Relaxed point defects in SbMg4LiTe3 (R3m)

Each is one defect in a periodic cell, named by the atoms that it adds and removes. Nearby atoms may have rearranged, and its site needn't be the most stable one. Unless it was free, the lattice is the bulk crystal's, which may come from another functional.

One Te vacancy (Li8Mg32Sb8Te23), relaxed in r2SCAN+rVV10:
71
Lattice="-9.2106 5.3178 7.5042 -9.2106 -5.3178 -7.5042 -18.4213 -10.6355 7.5042" pbc="T T T"
Mg -9.219 -5.271 -4.782
Mg -13.779 -5.156 -4.619
Te -11.521 -6.648 -3.752
Li -13.822 -7.973 -2.802
Mg -16.06 -6.681 -0.95
Mg -13.788 -2.654 -1.033
Mg -4.614 -2.654 -1.029
Mg -23.002 -10.583 -0.881
Mg -20.77 -6.682 -0.918
Mg -18.414 -2.601 -0.918
Mg -9.192 -2.605 -0.922
Te -25.297 -11.983 0
Te -18.409 -7.974 -0.015
Te -20.705 -3.999 -0.011
Te -16.115 -4 -0.015
Te -11.479 -4.012 0.013
Li -18.41 -5.324 0.993
Mg -14.252 -7.725 2.572
Mg -23.071 -7.992 2.722
Mg -9.226 0.009 2.673
Mg -18.491 -7.919 2.837
Mg -20.669 -4.02 2.834
Mg -16.203 -3.957 2.837
Mg -13.782 0.058 2.784
Mg -25.253 -12.009 2.855
Mg -25.451 -4.101 2.885
Mg -11.416 -4.054 2.86
Mg -29.897 -11.509 3.014
Mg -28.008 -8.237 3.014
Te -27.653 -13.248 3.732
Sb -32.086 -13.142 3.743
Te -25.38 -9.311 3.732
Sb -27.688 -5.525 3.743
Sb -18.417 -5.32 3.721
Te -11.51 -1.36 3.736
Te -6.893 -1.338 3.71
Sb -13.784 2.64 3.726
Te -20.747 -9.335 3.762
Te -16.184 -9.322 3.765
Te -23.029 -5.311 3.753
Te -13.835 -5.253 3.765
Te -16.105 -1.295 3.762
Li -27.507 -10.708 4.759
Li -18.472 -10.648 4.768
Li -13.831 -2.609 4.768
Mg -29.811 -9.377 6.182
Mg -27.622 -5.344 6.471
Mg -18.405 -5.327 6.463
Mg -34.573 -9.353 6.623
Mg -25.367 -9.349 6.583
Mg -20.646 -9.289 6.638
Mg -22.997 -5.29 6.593
Mg -20.733 -1.369 6.593
Mg -16.095 -1.405 6.638
Te -32.151 -10.591 7.409
Sb -27.66 -10.619 7.44
Te -29.93 -6.744 7.409
Sb -23 -2.674 7.444
Te -23.003 -10.602 7.534
Te -25.291 -6.665 7.517
Sb -13.803 -2.664 7.488
Te -16.136 1.293 7.534
Te -20.693 -6.593 7.597
Te -18.453 -2.713 7.597
Li -32.191 -8.003 8.485
Li -22.943 -7.933 8.54
Li -18.417 -0.094 8.54
Mg -29.968 -6.706 10.288
Mg -25.224 -6.698 10.364
Te -27.604 -7.964 11.24
Sb -27.621 -5.327 14.993
